Relaxed surfaces of PbSc7Bi7PtSr16O48 (P-1)

Miller indices refer to the conventional cell with roughly a = 11.5 Å, b = 11.6 Å, c = 8.2 Å, alpha = 89.9°, beta = 90.0°, gamma = 90.0°. A slab's termination, or an adsorbate's site, needn't be the most stable one. Unless it was free, the lattice is the bulk crystal's, which may come from another functional.

A (001) slab (14 Bi, 96 O, 2 Pb, 2 Pt, 14 Sc and 32 Sr atoms), relaxed in r2SCAN with the first 74 atoms held:
160
Lattice="11.5637 0 0 -0.0037 11.632 0 0 0 31.7854" pbc="T T F"
O 4.2 4.558 11.93
O 4.51 7.407 11.958
Bi 0.002 0.009 12.169
Bi 5.784 0.009 12.169
Sc 2.917 2.949 12.172
Sc 8.651 2.941 12.155
Bi 0.001 5.825 12.169
Pt 5.783 5.825 12.169
Sc 2.914 8.708 12.183
Sc 8.648 8.701 12.167
O 7.437 1.266 12.446
O 7.055 4.243 12.38
O 7.365 7.091 12.408
O 1.64 1.266 12.506
O 1.26 4.183 12.459
O 1.616 7.101 12.512
O 1.225 9.988 12.54
O 7.021 9.989 12.492
Sr 5.809 2.871 14.143
Sr 8.523 5.646 14.142
Sr 2.996 5.693 14.142
Sr 5.833 8.425 14.149
O 5.407 0.185 14.217
O 11.007 0.215 14.201
Sr 0.026 2.815 14.18
O 3.311 3.044 14.227
O 9.064 3.046 14.225
O 5.496 5.841 14.191
O 11.096 5.863 14.212
Sr 0.024 8.461 14.192
O 3.334 8.831 14.218
O 9.085 8.831 14.218
Sr 2.921 11.435 14.172
Sr 8.529 11.421 14.202
O 1.741 1.221 15.888
O 1.676 7.065 15.897
O 1.187 9.906 15.868
O 7.001 9.948 15.918
O 7.507 1.214 16.004
O 1.2 4.121 15.985
O 6.99 4.143 16.004
O 7.47 7.029 15.971
Pb 0.004 0.013 16.268
Sc 5.786 0.013 16.268
Bi 8.657 2.938 16.277
Bi 2.911 2.952 16.271
Sc 0.002 5.829 16.268
Sc 5.784 5.829 16.268
Bi 2.911 8.72 16.258
Bi 8.656 8.706 16.264
O 4.577 7.515 16.532
O 4.06 10.444 16.532
O 4.567 1.71 16.617
O 4.097 4.629 16.564
O 9.891 4.593 16.638
O 10.367 7.537 16.551
O 9.826 10.437 16.647
O 10.381 1.752 16.667
Sr 3.039 0.237 18.334
O 2.482 2.827 18.317
O 8.234 2.827 18.317
Sr 11.544 3.197 18.344
O 0.472 5.795 18.323
O 6.071 5.817 18.345
O 2.504 8.612 18.31
O 8.256 8.614 18.309
O 0.56 11.443 18.334
O 6.161 11.473 18.319
Sr 8.646 0.223 18.363
Sr 5.735 3.233 18.387
Sr 3.045 6.013 18.394
Sr 8.572 5.965 18.393
Sr 5.759 8.787 18.392
Sr 11.541 8.843 18.356
O 7.504 1.242 7.789
Pb 11.505 0.082 7.864
O 1.012 4.005 7.911
O 6.92 4.166 7.946
O 7.456 7.024 7.898
O 7.082 9.982 7.86
Bi 2.965 3.076 8.041
O 1.627 6.95 7.974
Bi 2.967 8.695 7.982
Bi 8.551 2.954 8.147
Sc 5.847 0.022 8.192
Sc 0.076 5.812 8.161
Sc 5.838 5.884 8.237
Bi 8.618 8.686 8.151
O 9.89 4.504 8.397
O 4.516 7.421 8.434
O 10.244 7.406 8.408
O 4.488 1.55 8.474
O 10.208 1.653 8.521
O 10.041 10.211 8.464
O 4.303 10.386 8.506
O 4.212 4.606 8.554
O 0.522 11.508 10.044
Sr 8.735 0.177 10.095
O 2.483 2.764 10.07
Sr 11.531 3.119 10.108
O 0.41 5.744 10.147
Sr 8.64 5.952 10.139
Sr 2.976 6.077 10.134
O 2.499 8.732 10.081
Sr 11.528 8.823 10.149
Sr 5.725 8.857 10.119
O 6.255 11.556 10.149
Sr 3.04 0.165 10.165
O 8.213 2.828 10.16
Sr 5.71 3.16 10.159
O 6.113 5.818 10.216
O 8.256 8.631 10.163
O 10.338 1.656 11.826
O 9.945 4.554 11.844
O 9.942 10.373 11.837
O 4.528 1.647 11.866
O 10.318 7.471 11.883
O 4.148 10.378 11.904
O 9.933 4.605 20.039
O 4.607 1.739 20.077
O 10.424 1.714 20.071
O 10.373 7.526 20.118
O 4.091 10.396 20.134
O 9.901 10.443 20.07
O 4.198 4.566 20.22
O 4.553 7.428 20.264
Bi 0.05 0.004 20.396
Bi 5.781 0.007 20.399
Sc 2.877 2.914 20.351
Sc 8.698 2.916 20.407
Bi 0.03 5.832 20.399
Pt 5.823 5.815 20.379
Sc 2.879 8.736 20.353
Sc 8.687 8.703 20.422
O 7.051 4.235 20.51
O 1.784 1.165 20.605
O 7.489 1.219 20.638
O 7.41 7.044 20.59
O 1.239 4.121 20.676
O 1.712 7.049 20.684
O 1.207 9.902 20.692
O 6.986 9.955 20.666
Sr 5.814 2.869 22.131
Sr 8.641 5.559 22.187
Sr 3.183 5.77 22.173
Sr 5.909 8.363 22.198
Sr 8.736 11.364 22.23
Sr 11.456 2.76 22.326
O 11.213 0.14 22.421
O 5.427 0.218 22.424
O 8.967 3.105 22.382
O 5.674 5.807 22.409
O 11.162 5.921 22.418
Sr 11.459 8.545 22.355
O 8.96 8.889 22.406
Sr 2.888 11.427 22.426
O 3.324 3.157 22.483
O 3.37 8.674 22.489
O 2.369 2.331 23.197
O 2.268 9.106 23.347

A (001) slab (14 Bi, 96 O, 2 Pb, 2 Pt, 14 Sc and 32 Sr atoms), relaxed in r2SCAN with the first 74 atoms held:
160
Lattice="11.5637 0 0 -0.0037 11.632 0 0 0 31.7854" pbc="T T F"
O 4.2 4.558 11.93
O 4.51 7.407 11.958
Bi 0.002 0.009 12.169
Bi 5.784 0.009 12.169
Sc 2.917 2.949 12.172
Sc 8.651 2.941 12.155
Bi 0.001 5.825 12.169
Pt 5.783 5.825 12.169
Sc 2.914 8.708 12.183
Sc 8.648 8.701 12.167
O 7.437 1.266 12.446
O 7.055 4.243 12.38
O 7.365 7.091 12.408
O 1.64 1.266 12.506
O 1.26 4.183 12.459
O 1.616 7.101 12.512
O 1.225 9.988 12.54
O 7.021 9.989 12.492
Sr 5.809 2.871 14.143
Sr 8.523 5.646 14.142
Sr 2.996 5.693 14.142
Sr 5.833 8.425 14.149
O 5.407 0.185 14.217
O 11.007 0.215 14.201
Sr 0.026 2.815 14.18
O 3.311 3.044 14.227
O 9.064 3.046 14.225
O 5.496 5.841 14.191
O 11.096 5.863 14.212
Sr 0.024 8.461 14.192
O 3.334 8.831 14.218
O 9.085 8.831 14.218
Sr 2.921 11.435 14.172
Sr 8.529 11.421 14.202
O 1.741 1.221 15.888
O 1.676 7.065 15.897
O 1.187 9.906 15.868
O 7.001 9.948 15.918
O 7.507 1.214 16.004
O 1.2 4.121 15.985
O 6.99 4.143 16.004
O 7.47 7.029 15.971
Pb 0.004 0.013 16.268
Sc 5.786 0.013 16.268
Bi 8.657 2.938 16.277
Bi 2.911 2.952 16.271
Sc 0.002 5.829 16.268
Sc 5.784 5.829 16.268
Bi 2.911 8.72 16.258
Bi 8.656 8.706 16.264
O 4.577 7.515 16.532
O 4.06 10.444 16.532
O 4.567 1.71 16.617
O 4.097 4.629 16.564
O 9.891 4.593 16.638
O 10.367 7.537 16.551
O 9.826 10.437 16.647
O 10.381 1.752 16.667
Sr 3.039 0.237 18.334
O 2.482 2.827 18.317
O 8.234 2.827 18.317
Sr 11.544 3.197 18.344
O 0.472 5.795 18.323
O 6.071 5.817 18.345
O 2.504 8.612 18.31
O 8.256 8.614 18.309
O 0.56 11.443 18.334
O 6.161 11.473 18.319
Sr 8.646 0.223 18.363
Sr 5.735 3.233 18.387
Sr 3.045 6.013 18.394
Sr 8.572 5.965 18.393
Sr 5.759 8.787 18.392
Sr 11.541 8.843 18.356
O 7.532 1.227 7.787
O 7.074 9.983 7.847
Pb 11.503 0.075 7.866
O 6.918 4.158 7.948
O 7.433 7.031 7.902
Bi 2.963 3.058 8.014
O 1.057 4.089 7.951
O 1.573 7.032 7.993
Bi 2.972 8.705 7.993
Bi 8.604 8.691 8.149
Sc 5.853 0.042 8.2
Bi 8.554 2.954 8.154
Sc 0.053 5.821 8.16
Sc 5.831 5.871 8.233
O 9.88 4.51 8.404
O 4.5 7.409 8.442
O 10.214 7.403 8.407
O 4.538 1.55 8.512
O 10.224 1.665 8.52
O 4.205 4.599 8.522
O 10.037 10.21 8.466
O 4.298 10.39 8.505
O 0.522 11.503 10.046
Sr 8.743 0.176 10.098
O 2.494 2.762 10.068
Sr 11.546 3.13 10.098
O 0.395 5.77 10.149
Sr 8.637 5.959 10.134
Sr 2.963 6.055 10.111
O 2.511 8.738 10.088
Sr 11.533 8.806 10.135
Sr 5.726 8.856 10.116
Sr 3.043 0.179 10.167
O 8.206 2.822 10.164
Sr 5.696 3.162 10.151
O 6.112 5.82 10.217
O 8.252 8.636 10.165
O 6.266 11.526 10.154
O 10.342 1.662 11.826
O 9.942 4.557 11.846
O 9.939 10.376 11.844
O 4.531 1.649 11.872
O 10.318 7.474 11.89
O 4.146 10.381 11.91
O 9.934 4.605 20.039
O 4.606 1.739 20.077
O 10.425 1.715 20.071
O 10.371 7.526 20.119
O 4.09 10.397 20.137
O 9.901 10.443 20.072
O 4.199 4.565 20.221
Sc 2.878 2.914 20.347
O 4.552 7.428 20.266
Bi 0.05 0.004 20.395
Bi 5.781 0.007 20.398
Sc 8.699 2.916 20.406
Bi 0.03 5.833 20.398
Pt 5.823 5.815 20.379
Sc 2.879 8.736 20.352
Sc 8.686 8.704 20.42
O 7.052 4.236 20.51
O 1.783 1.169 20.608
O 7.489 1.22 20.639
O 7.409 7.045 20.589
O 1.243 4.125 20.68
O 1.711 7.052 20.684
O 1.207 9.903 20.692
O 6.986 9.955 20.666
Sr 5.815 2.869 22.13
Sr 8.642 5.559 22.186
Sr 3.181 5.77 22.17
Sr 5.91 8.364 22.198
Sr 8.735 11.365 22.229
Sr 11.458 2.759 22.324
O 11.212 0.138 22.42
O 5.428 0.218 22.424
O 8.968 3.105 22.381
O 5.675 5.807 22.408
O 11.163 5.923 22.417
Sr 11.457 8.546 22.353
O 8.958 8.889 22.406
Sr 2.89 11.434 22.427
O 3.322 3.148 22.483
O 3.366 8.673 22.491
O 2.371 2.331 23.21
O 2.271 9.115 23.348

A (001) slab (14 Bi, 96 O, 2 Pb, 2 Pt, 14 Sc and 32 Sr atoms), relaxed in r2SCAN with the first 60 atoms held:
160
Lattice="11.5637 0 0 -0.0037 11.632 0 0 0 30.1528" pbc="T T F"
O 1.741 1.221 13.477
O 1.676 7.065 13.486
O 1.187 9.906 13.457
O 7.001 9.948 13.507
O 7.507 1.214 13.592
O 1.2 4.121 13.573
O 6.99 4.143 13.592
O 7.47 7.029 13.56
Bi 2.911 8.72 13.847
Pb 0.004 0.013 13.856
Sc 5.786 0.013 13.856
Bi 8.657 2.938 13.866
Bi 2.911 2.952 13.859
Sc 0.002 5.829 13.856
Sc 5.784 5.829 13.856
Bi 8.656 8.706 13.853
O 4.577 7.515 14.12
O 10.367 7.537 14.139
O 4.06 10.444 14.12
O 4.567 1.71 14.205
O 4.097 4.629 14.152
O 9.891 4.593 14.227
O 9.826 10.437 14.236
O 10.381 1.752 14.256
Sr 3.039 0.237 15.922
O 2.482 2.827 15.905
O 8.234 2.827 15.906
Sr 11.544 3.197 15.932
O 0.472 5.795 15.911
O 6.071 5.817 15.933
O 2.504 8.612 15.899
O 8.256 8.614 15.897
Sr 11.541 8.843 15.944
O 0.56 11.443 15.923
O 6.161 11.473 15.907
Sr 8.646 0.223 15.952
Sr 5.735 3.233 15.975
Sr 3.045 6.013 15.982
Sr 8.572 5.965 15.982
Sr 5.759 8.787 15.981
O 4.547 1.669 17.632
O 10.343 1.67 17.584
O 9.951 4.557 17.612
O 9.927 10.392 17.617
O 4.202 4.567 17.716
O 4.513 7.415 17.744
O 10.307 7.475 17.665
O 4.13 10.392 17.678
Sc 8.653 2.95 17.941
Bi 0.005 0.017 17.955
Bi 5.787 0.017 17.955
Sc 2.92 2.957 17.957
Bi 0.003 5.833 17.955
Pt 5.785 5.833 17.955
Sc 2.917 8.717 17.969
Sc 8.65 8.709 17.952
O 7.44 1.275 18.231
O 1.263 4.192 18.245
O 7.057 4.252 18.166
O 7.368 7.1 18.194
O 0.453 11.462 7.645
O 2.632 2.811 7.726
O 8.156 2.795 7.693
O 0.47 5.752 7.698
O 8.198 8.47 7.729
O 6.048 11.461 7.692
Sr 8.505 0.337 7.832
O 5.878 5.859 7.785
O 2.644 8.529 7.759
Sr 2.903 0.312 7.882
Sr 0.239 3.165 7.853
Sr 0.246 8.838 7.878
Sr 5.777 3.278 7.951
Sr 8.367 6.021 7.978
Sr 2.991 6.083 7.968
Sr 5.824 8.765 7.979
O 10.373 1.729 9.31
O 9.884 4.618 9.381
O 9.811 10.482 9.376
O 4.598 1.72 9.486
O 10.363 7.534 9.456
O 4.043 10.47 9.537
Sc 8.652 2.959 9.619
O 4.158 4.629 9.598
Sc 8.664 8.747 9.638
Bi 5.771 0.01 9.741
Bi 11.539 0.014 9.66
Sc 2.925 2.957 9.721
Bi 11.55 5.831 9.719
O 4.542 7.438 9.662
Sc 2.912 8.739 9.74
Pt 5.746 5.844 9.806
O 6.992 4.243 9.944
O 1.678 1.219 10.01
O 7.479 1.222 10.013
O 1.201 4.12 10.006
O 7.358 7.047 10.035
O 1.142 9.92 10.037
O 6.949 9.931 10.047
O 1.654 7.052 10.087
O 11.042 0.211 11.736
O 5.425 0.179 11.801
Sr 0.009 2.8 11.775
Sr 5.82 2.825 11.767
O 3.307 3.039 11.83
O 9.048 3.052 11.811
Sr 8.545 5.627 11.763
Sr 2.975 5.684 11.779
O 5.5 5.837 11.812
O 11.109 5.853 11.78
Sr 5.839 8.442 11.786
Sr 0.015 8.453 11.782
O 9.077 8.836 11.81
O 3.318 8.853 11.828
Sr 2.914 11.436 11.77
Sr 8.541 11.407 11.783
O 1.636 1.278 18.305
O 1.609 7.108 18.326
O 1.233 10 18.323
O 7.024 10.009 18.294
O 5.381 0.148 20.017
O 11.06 0.157 20.018
Sr 0.056 2.794 20.037
Sr 5.818 2.848 19.98
O 3.295 3.002 19.99
O 9.081 2.988 19.984
Sr 2.946 5.696 19.995
Sr 8.54 5.655 19.958
O 5.499 5.833 19.959
O 11.12 5.887 20.012
Sr 0.048 8.539 20.023
Sr 5.831 8.474 19.958
O 9.094 8.85 19.989
O 3.302 8.85 19.995
Sr 2.85 11.48 20.036
Sr 8.555 11.468 20.025
O 7.361 1.343 21.74
O 1.593 1.362 21.728
O 7.095 4.241 21.705
O 1.33 4.267 21.73
O 7.374 7.133 21.693
O 1.598 7.162 21.723
O 1.288 10.024 21.721
O 7.051 10.041 21.688
Sc 5.74 5.792 21.928
Bi 8.688 2.936 22.003
Bi 2.961 2.959 22.011
Sc 11.47 5.813 21.968
Bi 2.979 8.702 22.008
Bi 8.68 8.705 21.996
Sc 5.697 11.627 21.972
Pb 11.479 11.627 22.145
O 4.137 4.617 22.239
O 4.595 7.475 22.181
O 4.541 1.683 22.281
O 9.885 4.614 22.254
O 10.373 7.558 22.261
O 4.072 10.428 22.303
O 10.405 1.826 22.44
O 9.681 10.51 22.426

A (1-10) slab (14 Bi, 96 O, 2 Pb, 2 Pt, 14 Sc and 32 Sr atoms), relaxed in r2SCAN with the first 75 atoms held:
160
Lattice="8.1973 0 0 -0.0159 16.3993 0 0 0 30.3542" pbc="T T F"
O 7.846 10.294 11.917
O 2.017 0.241 11.979
O 7.952 2.062 11.962
O 6.139 4.507 11.968
O 6.123 12.731 11.984
Sc 4.094 0.048 12.192
Pt 8.193 0.048 12.192
Bi 4.094 4.114 12.182
Sc 8.191 4.108 12.187
Pb 4.086 8.248 12.192
Bi 8.185 8.248 12.192
Bi 4.079 12.382 12.202
Sc 8.178 12.388 12.197
O 2.049 3.765 12.401
O 2.033 11.989 12.417
O 0.221 14.434 12.422
O 6.155 16.255 12.406
O 0.327 6.202 12.467
O 3.784 14.407 12.542
O 3.709 6.166 12.573
O 6.153 7.998 12.733
Sr 6.21 1.926 13.988
Sr 6.205 14.388 14.075
O 0.205 0.274 14.21
O 3.829 0.393 14.236
O 4.439 3.828 14.233
O 7.865 3.874 14.249
Sr 6.154 5.952 14.188
O 0.357 8.556 14.226
Sr 6.171 10.253 14.152
O 4.365 12.005 14.239
O 7.89 12.095 14.242
Sr 1.966 2.127 14.294
O 3.685 8.644 14.259
Sr 1.953 14.645 14.263
Sr 1.991 6.336 14.411
Sr 2.007 10.487 14.452
O 2.037 4.315 15.902
O 4.35 6.238 15.919
O 2.025 12.677 15.935
O 6.142 0.452 16.047
O 7.908 6.229 16.007
O 4.449 14.429 15.977
O 7.834 14.416 16.046
O 6.126 8.636 16.107
Bi 4.102 0.074 16.268
Sc 8.177 0.072 16.259
Sc 4.088 4.172 16.293
Bi 8.187 4.172 16.293
Sc 0 8.273 16.327
Bi 4.075 8.271 16.319
Sc 4.08 12.372 16.293
Bi 8.179 12.372 16.293
O 2.035 7.892 16.539
O 0.327 10.328 16.54
O 2.034 16.108 16.479
O 0.268 2.116 16.579
O 3.712 10.315 16.609
O 3.826 2.107 16.668
O 6.139 4.029 16.684
O 6.135 12.067 16.652
Sr 6.153 14.257 18.134
Sr 6.185 2.009 18.175
O 0.311 4.47 18.337
Sr 6.21 6.218 18.292
Sr 6.207 10.099 18.323
O 0.27 12.649 18.344
O 3.796 12.739 18.347
O 4.475 16.099 18.327
Sr 2.022 2.393 18.398
O 3.737 4.516 18.353
O 4.347 7.952 18.35
O 7.971 8.071 18.377
Sr 1.989 14.491 18.434
O 7.803 16.188 18.36
O 2.043 4.255 7.804
O 2.025 12.336 7.801
O 4.258 14.406 7.793
O 4.252 6.195 7.916
O 6.134 8.48 7.853
O 8.034 6.182 7.989
O 8.005 14.406 7.959
O 6.136 0.246 8.071
Bi 0.031 4.128 8.123
Bi 4.106 8.231 8.126
Bi 0.011 12.384 8.14
Bi 4.092 0.009 8.18
Sc 8.181 0.006 8.214
Sc 4.017 4.132 8.172
Sc 8.142 8.216 8.166
Sc 4.019 12.448 8.16
O 6.15 3.983 8.341
O 0.127 2.083 8.367
O 2.04 8.166 8.395
O 0.069 10.301 8.369
O 4.003 10.288 8.432
O 6.138 12.267 8.403
O 2.026 16.334 8.415
O 3.962 2.075 8.466
Sr 6.163 6.034 9.884
Sr 6.169 10.237 9.924
Sr 6.194 14.41 10.045
Sr 6.208 1.934 10.05
O 0.273 4.365 10.149
O 3.824 4.479 10.127
Sr 1.991 6.248 10.11
O 4.505 7.885 10.139
O 7.812 7.975 10.135
Sr 2.017 10.49 10.061
O 3.754 12.659 10.128
Sr 1.958 2.066 10.233
O 0.3 12.59 10.156
O 4.27 16.06 10.182
O 7.996 16.243 10.185
Sr 1.954 14.585 10.352
O 2.013 8.479 11.62
O 4.392 2.098 11.824
O 4.457 10.336 11.799
Sr 1.958 10.347 18.464
Sr 1.977 6.423 18.567
O 1.997 0.376 19.875
O 4.545 2.185 20.061
O 4.429 10.329 20.09
O 6.139 12.767 20.144
O 7.804 2.141 20.15
O 6.139 4.599 20.212
O 1.969 8.512 20.225
O 7.901 10.277 20.209
Bi 8.165 0.092 20.401
Bi 4.08 4.239 20.409
Pt 8.149 8.274 20.41
Sc -0.001 12.322 20.445
Bi 4.082 12.357 20.383
Pb 4.087 0.113 20.454
Sc 0.022 4.218 20.453
Sc 4.104 8.306 20.489
O 2.045 3.762 20.568
O 0.244 6.279 20.632
O 6.154 8.038 20.636
O 2.043 11.96 20.559
O 3.733 6.257 20.694
O 0.31 14.439 20.691
O 3.635 14.41 20.692
O 6.145 16.199 21.016
Sr 6.209 10.207 22.147
Sr 6.211 2.256 22.171
Sr 6.364 6.138 22.162
Sr 1.875 10.197 22.227
Sr 1.996 6.716 22.308
Sr 6.248 13.999 22.269
O 0.385 0.344 22.439
O 4.321 3.933 22.446
O 7.954 3.996 22.445
O 4.429 12.221 22.425
O 7.877 12.173 22.438
Sr 1.999 14.735 22.418
O 3.578 0.349 22.494
Sr 1.973 2.268 22.456
O 0.085 8.416 22.452
O 3.736 8.55 22.452

A (110) slab (14 Bi, 96 O, 2 Pb, 2 Pt, 14 Sc and 32 Sr atoms), relaxed in r2SCAN with the first 76 atoms held:
160
Lattice="8.1973 0 0 -0.0088 16.4045 0 0 0 30.3916" pbc="T T F"
O 0.385 1.94 11.888
O 3.844 10.151 11.852
O 2.039 15.769 11.931
O 2.033 7.893 11.991
O 0.221 10.124 11.971
Sc 0.028 4.039 12.184
Bi 4.103 4.03 12.186
Pt 0.011 8.106 12.185
Sc 4.11 8.106 12.185
Sc -0.005 12.172 12.185
Bi 4.117 12.181 12.183
Bi 0.007 16.308 12.185
Pb 4.106 16.308 12.185
O 6.181 0.443 12.438
O 7.999 6.087 12.398
O 6.187 8.318 12.378
O 4.376 6.06 12.517
O 2.066 12.391 12.55
O 7.835 14.272 12.481
O 2.063 4.248 12.566
O 4.507 14.238 12.569
Sr 1.985 10.166 13.999
Sr 2.02 2.111 14.11
Sr 1.994 6.299 14.052
O 0.355 0.167 14.232
O 4.378 3.618 14.217
O 7.937 3.706 14.226
O 0.252 8.324 14.2
O 3.816 8.444 14.227
O 4.48 11.879 14.225
O 7.865 11.948 14.239
Sr 2.021 14.336 14.178
O 3.737 0.272 14.269
Sr 6.238 5.992 14.251
Sr 6.237 9.976 14.255
Sr 6.185 14.035 14.411
Sr 6.182 1.886 14.492
O 6.155 7.875 15.9
O 3.827 14.239 15.93
O 6.159 16.061 15.924
O 0.339 6.026 15.998
O 3.766 6.043 15.952
O 2.057 11.826 15.977
O 0.302 14.235 16.019
O 2.065 3.59 16.139
Sc 0.013 8.087 16.244
Bi 4.111 8.091 16.25
Bi 0.018 3.98 16.284
Sc 4.116 3.98 16.284
Bi 0.013 12.183 16.284
Sc 4.112 12.183 16.284
Sc 0.014 16.278 16.324
Bi 4.113 16.274 16.319
O 6.167 4.371 16.43
O 7.922 10.13 16.549
O 4.467 1.918 16.616
O 7.893 1.935 16.57
O 2.065 8.304 16.644
O 4.396 10.126 16.639
O 6.167 12.539 16.592
O 2.078 0.085 16.669
Sr 2.051 6.075 18.076
Sr 2.039 10.33 18.158
Sr 1.995 1.969 18.318
O 0.296 4.254 18.343
O 4.496 7.689 18.3
O 7.877 7.794 18.336
O 0.358 12.417 18.329
O 3.743 12.486 18.344
Sr 1.987 14.389 18.313
O 4.408 15.921 18.342
O 3.854 4.343 18.352
Sr 6.203 10.029 18.39
O 7.971 16.042 18.369
Sr 6.239 1.662 18.517
Sr 6.213 5.85 18.459
O 6.136 16.271 7.735
O 2.028 3.749 7.847
O 3.882 6.076 7.797
O 6.143 8.045 7.94
O 3.898 14.272 7.893
O 0.16 6.074 7.981
O 2.048 12.008 7.965
O 0.126 14.253 7.959
Bi 0.007 4.046 8.138
Bi 0.008 12.199 8.146
Bi 4.126 16.303 8.098
Sc 8.106 16.288 8.134
Sc 4.048 4.117 8.163
Bi 4.115 8.078 8.165
Sc 8.143 8.076 8.202
Sc 4.074 12.209 8.195
O 6.144 12.289 8.34
O 2.055 0.027 8.385
O 4.202 1.961 8.397
O 8.064 1.967 8.361
O 6.144 4.13 8.435
O 2.049 8.223 8.401
O 8.093 10.157 8.411
O 4.19 10.144 8.468
Sr 2.022 14.288 9.828
Sr 2.015 2.115 9.893
Sr 6.165 1.92 10.081
O 3.755 4.331 10.122
Sr 1.977 6.212 10.087
Sr 1.977 10.14 10.074
O 3.85 12.589 10.142
O 4.519 15.982 10.11
O 7.866 16.075 10.115
O 0.33 4.244 10.154
O 4.349 7.746 10.165
O 7.994 7.918 10.176
Sr 6.205 9.953 10.21
O 0.273 12.479 10.166
Sr 6.207 14.081 10.159
Sr 6.241 6.047 10.296
O 3.706 1.98 11.78
O 6.14 3.828 11.791
O 6.146 11.977 11.775
Sr 6.23 14.192 18.51
O 3.662 10.135 20.018
O 3.823 1.894 20.083
O 6.186 3.664 20.07
O 2.026 7.519 20.073
O 6.171 11.892 20.077
O 0.249 1.873 20.231
O 0.411 10.129 20.202
O 2.023 16.047 20.188
Bi 4.128 3.923 20.396
Bi 0.008 8.07 20.388
Pb 4.123 8.068 20.429
Sc 0.061 12.238 20.45
Bi 4.112 12.19 20.4
Pt 0.011 16.264 20.376
Sc 0.052 3.925 20.46
O 8.002 14.275 20.492
Sc 4.128 16.26 20.469
O 6.213 0.073 20.585
O 6.191 8.649 20.607
O 4.555 5.974 20.745
O 7.841 6.019 20.677
O 4.464 14.203 20.71
O 2.095 4.176 20.798
O 2.082 12.484 20.779
Sr 2.042 1.76 22.092
Sr 6.358 1.877 22.235
Sr 2.035 6.238 22.208
Sr 2.115 10.22 22.195
Sr 2.012 14.565 22.162
Sr 6.339 10.38 22.349
Sr 6.402 14.351 22.254
O 3.782 0.011 22.425
O 4.509 3.676 22.435
O 0.337 8.242 22.435
O 4.312 11.732 22.417
O 7.89 12.178 22.442
O 0.152 16.351 22.423
O 7.898 3.775 22.463
Sr 6.26 5.533 22.455
O 3.638 8.206 22.468
